Relaxed point defects in TeSb2Se2 (R-3m)

Each is one defect in a periodic cell, named by the atoms that it adds and removes. Nearby atoms may have rearranged, and its site needn't be the most stable one. Unless it was free, the lattice is the bulk crystal's, which may come from another functional.

One Sb vacancy (Sb23Se24Te12), relaxed in r2SCAN+rVV10:
59
Lattice="-12.3495 0 0 -2.0582 -8.3183 -9.8621 -10.2912 -22.5783 -9.8621" pbc="T T T"
Sb -12.355 -28.511 -17.797
Sb -20.607 -28.411 -17.662
Sb -16.461 -28.411 -17.651
Se -16.42 -26.242 -16.152
Se -20.652 -26.249 -16.136
Se -12.373 -26.202 -16.134
Se -14.491 -22.681 -16.125
Se -10.204 -22.704 -16.114
Se -20.558 -23.885 -13.468
Se -16.459 -23.902 -13.484
Se -12.365 -23.842 -13.514
Se -14.404 -20.115 -13.455
Se -10.308 -20.118 -13.465
Se -12.361 -16.569 -13.464
Se -18.527 -20.048 -13.428
Sb -14.432 -17.803 -12.051
Sb -10.307 -17.822 -12.068
Sb -18.499 -17.803 -12.032
Sb -12.369 -21.31 -11.884
Sb -20.57 -21.379 -11.834
Sb -16.473 -21.26 -11.777
Sb -16.48 -14.199 -11.793
Sb -12.391 -14.328 -11.699
Sb -8.159 -14.307 -11.729
Te -18.526 -22.591 -9.959
Te -14.405 -22.593 -9.968
Te -12.35 -18.989 -9.964
Te -8.24 -19.004 -9.951
Te -10.299 -22.585 -9.929
Te -16.466 -18.96 -9.949
Te -10.288 -15.484 -9.858
Te -12.35 -11.876 -9.851
Te -14.46 -15.494 -9.826
Te -8.217 -11.852 -9.828
Te -4.116 -11.869 -9.845
Te -18.419 -15.523 -9.732
Sb -10.3 -13.087 -7.997
Sb -6.05 -13.264 -7.792
Sb -14.536 -13.181 -7.783
Sb -12.364 -9.465 -7.77
Sb -4.149 -9.456 -7.703
Sb -8.209 -9.431 -7.733
Sb -12.449 -16.682 -7.604
Sb -8.156 -16.695 -7.601
Se -10.277 -10.624 -6.352
Se -12.371 -7.107 -6.355
Se -16.454 -14.218 -6.296
Se -14.415 -10.602 -6.299
Se -6.203 -10.527 -6.266
Se -4.107 -7.095 -6.331
Se -8.238 -7.001 -6.299
Se -14.406 -8.263 -3.616
Se -6.158 -8.199 -3.589
Se -8.111 -4.867 -3.457
Se -12.411 -4.814 -3.52
Se -4.106 -4.836 -3.519
Sb -12.35 -2.421 -2.224
Sb -4.147 -2.368 -2.199
Sb -8.178 -2.479 -2.098
